Relaxed structures: Al0.4375Ga0.5625As/AlAs on AlAs(001)

Each layer is strained to the substrate's lattice, and an alloy is one quasirandom cell.

A superlattice of the two layers (Al34As48Ga14), relaxed in r2SCAN:
96
Lattice="8.0115 0 0 0 8.0115 0 0 0 33.947" pbc="T T T"
Al 0.001 4.007 0.699
Ga 4.006 4.007 0.705
Al 0.001 8.01 0.7
Ga 4.006 8.01 0.706
As 2 0.003 2.118
As 6.011 0 2.116
As 2.002 4.004 2.116
As 6.011 4.005 2.114
Al 2.005 2.005 3.531
Ga 6.006 2.004 3.533
Ga 2.005 6.007 3.529
Ga 6.006 6.007 3.53
As 0.001 2.001 4.943
As 4.005 2.003 4.945
As 0 6.011 4.943
As 4.005 6.009 4.944
Al 8.01 0 6.356
Ga 4.008 4.007 6.357
Ga 8.01 4.007 6.354
Ga 4.008 8.011 6.358
As 2.001 0.001 7.771
As 6.01 0.001 7.772
As 2.004 4.005 7.772
As 6.008 4.003 7.773
Al 2.004 2.002 9.183
Al 6.007 2.001 9.188
Al 2.002 6.009 9.179
Ga 6.006 6.008 9.184
As 0.001 2.003 10.596
As 4.005 2.004 10.597
As 0.001 6.009 10.595
As 4.003 6.008 10.596
Al 0 4.007 12.006
Ga 4.007 4.008 12.016
Al 0 8.01 12.006
Ga 4.007 8.01 12.015
As 2 0.001 13.422
As 6.012 0 13.422
As 2 4.005 13.422
As 6.012 4.006 13.423
Al 2.006 2.003 14.835
Ga 6.006 2.003 14.838
Ga 2.005 6.009 14.835
Ga 6.006 6.009 14.837
As 0.004 2.003 16.25
As 4.003 2.003 16.253
As 0 6.009 16.252
As 4.005 6.009 16.255
Al 4.007 0.001 17.664
Al 8.01 0.001 17.662
Al 4.007 4.005 17.664
Al 8.01 4.005 17.663
As 2.003 0 19.077
As 2.003 4.006 19.077
As 6.009 4.007 19.079
As 6.009 8.01 19.079
Al 2.003 2.003 20.493
Al 6.009 2.003 20.493
Al 2.003 6.009 20.493
Al 6.009 6.009 20.494
As 0 2.003 21.909
As 4.006 2.003 21.909
As 0 6.009 21.91
As 4.006 6.009 21.909
Al 0 0 23.325
Al 4.006 0 23.325
Al 0 4.006 23.325
Al 4.006 4.006 23.325
As 2.003 0 24.741
As 6.009 0 24.741
As 2.003 4.006 24.741
As 6.009 4.006 24.741
Al 2.003 2.003 26.157
Al 6.009 2.003 26.157
Al 2.003 6.009 26.157
Al 6.009 6.009 26.157
As 0 2.003 27.573
As 4.006 2.003 27.573
As 0 6.009 27.573
As 4.006 6.009 27.573
Al 0 0 28.989
Al 4.006 0 28.988
Al 0 4.006 28.989
Al 4.006 4.006 28.988
As 2.004 0 30.405
As 6.008 0 30.405
As 2.004 4.006 30.405
As 6.008 4.005 30.405
Al 2.002 2.003 31.821
Al 6.01 2.003 31.821
Al 2.002 6.009 31.82
Al 6.009 6.009 31.819
As 0 2.003 33.236
As 4.006 2.003 33.232
As 4.006 6.009 33.231
As 8.01 6.009 33.234
